Relaxed structures from a DFT study of these cases:
- Si2H6 adsorbed on methylated amorphous SiO2 (a model of SiOCH), with 2.8 Si-CH3 and 1.4 OH per nm²
- the reaction O-H* + Si2H6 → O-SiH2(SiH3)* + H2 on methylated amorphous SiO2 (a model of SiOCH), with 2.8 Si-CH3 and 1.4 OH per nm²
- the reaction O-H* + Si2H6 → O-SiH3* + SiH4 on methylated amorphous SiO2 (a model of SiOCH), with 2.8 Si-CH3 and 1.4 OH per nm²

They can include metastable forms and reference structures, such as a clean host or a free molecule. Learned potentials proposed many of the starting structures, and made any amorphous part.

A slab (C4H20O56Si29), relaxed in r2SCAN+rVV10 with the first 34 atoms held:
109
Lattice="12.0481 0 0 -0.1842 12.0409 0 0 0 30" pbc="T T F"
H 6.495 8.504 6
H 1.397 2.37 6.221
H 5.891 4.253 6.189
H 11.44 11.547 6.236
O 0.269 11.59 6.618
O 0.771 2.226 6.933
O 8.161 3.645 7.092
H 10.634 4.226 7.212
Si 6.606 3.958 7.436
Si 6.571 8.685 7.449
Si 0.771 0.764 7.654
O 7.192 10.182 7.744
H 2.94 4.14 7.884
Si 9.444 3.98 8.027
O 5.941 2.668 8.148
O 7.549 7.546 8.092
O 5.076 8.57 8.086
O 2.237 0.405 8.21
O 6.488 5.182 8.481
O 9.145 0.083 8.704
O 11.695 0.874 8.784
O 9.067 5.368 8.81
O 3.884 10.753 8.875
O 9.703 2.679 8.951
Si 7.654 6.183 8.968
Si 7.948 10.878 9
Si 3.326 0.06 9.346
Si 10.2 1.178 9.301
Si 4.285 9.267 9.312
O 8.806 9.659 9.647
O 2.968 8.441 9.835
O 6.863 11.426 10.101
O 5.329 9.28 10.562
O 2.308 11.819 10.685
Si 3.015 4.298 9.331
O 3.013 5.893 9.468
O 4.473 1.163 9.661
Si 5.366 2.514 9.669
O 4.383 3.744 9.99
O 1.801 3.599 10.151
O 7.307 6.462 10.516
Si 2.851 7.023 10.58
O 6.536 2.624 10.808
O 10.323 1.087 10.904
Si 9.204 9.481 11.212
O 1.408 6.794 11.288
O 11.727 3.258 11.544
O 10.683 10.025 11.477
O 4.137 7.031 11.582
Si 1.299 3.314 11.667
O 9.019 7.968 11.719
Si 7.093 11.465 11.714
Si 10.465 2.333 11.927
O 9.038 3.156 11.868
Si 4.968 8.402 11.919
Si 7.577 2.412 12.036
Si 7.674 7.091 11.952
Si 2.006 0.292 12.134
O 7.931 0.846 12.07
O 8.179 10.353 12.095
O 1.966 1.928 12.214
O 0.315 11.831 12.334
O 6.409 7.964 12.517
O 1.683 4.574 12.644
O 5.862 11.26 12.74
Si 1.157 6.123 12.751
Si 11.435 10.603 12.784
O 3.975 9.247 12.868
O 8.004 5.962 13.035
O 11.694 6.13 13.35
O 0.269 9.353 13.293
O 2.739 11.614 13.259
O 10.753 1.818 13.418
O 7.069 2.764 13.536
O 1.928 7.17 13.742
H 9.206 3.883 13.752
O 10.393 11.238 13.873
Si 3.353 10.279 13.959
Si 1.134 8.478 14.352
Si 5.964 11.242 14.406
Si 10.314 0.688 14.493
O 9.16 4.275 14.635
Si 8.497 5.772 14.576
H 7.064 9.115 14.709
H 8.279 10.384 14.716
O 6.226 0.726 14.92
O 8.779 1.036 14.856
Si 7.368 1.87 14.906
Si 11.3 6.481 14.93
O 2.265 9.497 14.882
O 4.533 10.712 14.948
O 9.709 6.802 14.959
C 7.276 10.13 15.047
H 6.221 5.479 15.428
O 0.059 7.848 15.385
H 11.451 4.158 15.686
C 7.095 6.059 15.726
H 6.821 7.116 15.698
O 11.251 0.753 15.812
C 11.837 5.113 16.04
H 0.88 5.066 16.068
H 7.249 10.141 16.139
H 11.15 1.506 16.396
C 7.2 2.778 16.492
H 6.279 3.361 16.52
H 8.04 3.432 16.704
H 7.345 5.811 16.758
H 11.486 5.279 17.061
H 7.131 2.023 17.279

A slab (C4H22O56Si30), relaxed in r2SCAN+rVV10 with the first 34 atoms held:
112
Lattice="12.0481 0 0 -0.1842 12.0409 0 0 0 30" pbc="T T F"
H 6.495 8.504 6
H 1.397 2.37 6.221
H 5.891 4.253 6.189
H 11.44 11.547 6.236
O 0.269 11.59 6.618
O 0.771 2.226 6.933
O 8.161 3.645 7.092
H 10.634 4.226 7.212
Si 6.606 3.958 7.436
Si 6.571 8.685 7.449
Si 0.771 0.764 7.654
O 7.192 10.182 7.744
H 2.94 4.14 7.884
Si 9.444 3.98 8.027
O 5.941 2.668 8.148
O 7.549 7.546 8.092
O 5.076 8.57 8.086
O 2.237 0.405 8.21
O 6.488 5.182 8.481
O 9.145 0.083 8.704
O 11.695 0.874 8.784
O 9.067 5.368 8.81
O 3.884 10.753 8.875
O 9.703 2.679 8.951
Si 7.654 6.183 8.968
Si 7.948 10.878 9
Si 3.326 0.06 9.346
Si 10.2 1.178 9.301
Si 4.285 9.267 9.312
O 8.806 9.659 9.647
O 2.968 8.441 9.835
O 6.863 11.426 10.101
O 5.329 9.28 10.562
O 2.308 11.819 10.685
Si 3.017 4.3 9.33
O 3.015 5.894 9.468
O 4.473 1.164 9.662
Si 5.366 2.514 9.67
O 4.384 3.745 9.99
O 1.802 3.6 10.148
O 7.308 6.464 10.516
Si 2.85 7.024 10.581
O 6.534 2.623 10.813
O 10.327 1.088 10.903
Si 9.203 9.483 11.212
O 1.407 6.79 11.288
O 11.728 3.265 11.538
O 10.68 10.033 11.481
O 4.135 7.033 11.584
Si 1.3 3.317 11.664
O 9.022 7.969 11.718
Si 7.093 11.468 11.715
Si 10.465 2.34 11.92
O 9.038 3.159 11.862
Si 4.97 8.402 11.919
Si 7.579 2.411 12.037
Si 7.677 7.092 11.952
Si 2.008 0.295 12.133
O 7.94 0.846 12.062
O 8.176 10.351 12.097
O 1.967 1.929 12.208
O 0.318 11.834 12.348
O 6.411 7.965 12.516
O 1.688 4.574 12.643
O 5.864 11.273 12.745
Si 1.157 6.121 12.752
Si 11.432 10.605 12.79
O 3.981 9.252 12.869
O 8.006 5.965 13.034
O 0.266 9.354 13.298
O 2.739 11.618 13.261
O 10.755 1.824 13.409
O 11.698 6.124 13.357
O 7.08 2.755 13.542
H 9.207 3.891 13.736
O 1.931 7.171 13.737
O 10.4 11.245 13.885
Si 3.355 10.28 13.959
Si 1.135 8.475 14.351
Si 5.964 11.249 14.412
Si 10.316 0.706 14.493
O 9.168 4.277 14.621
Si 8.502 5.771 14.576
H 7.058 9.115 14.697
H 8.275 10.383 14.724
O 6.228 0.729 14.935
O 8.779 1.009 14.852
Si 7.381 1.866 14.916
Si 11.304 6.475 14.939
O 2.268 9.494 14.879
O 9.713 6.803 14.962
C 7.269 10.126 15.047
O 4.529 10.72 14.951
H 1.417 1.98 15.265
H 6.231 5.459 15.431
O 0.066 7.844 15.388
C 7.098 6.052 15.724
H 6.81 7.105 15.687
O 11.215 0.892 15.813
H 11.392 4.164 15.76
H 0.876 5.019 16.033
C 11.835 5.114 16.057
H 7.237 10.126 16.139
Si 0.739 1.09 16.241
H 1.235 11.815 16.261
C 7.24 2.775 16.501
H 6.324 3.363 16.547
H 8.091 3.419 16.698
H 7.352 5.816 16.758
H 11.547 5.326 17.088
H 7.184 2.019 17.288
H 0.773 1.7 17.589
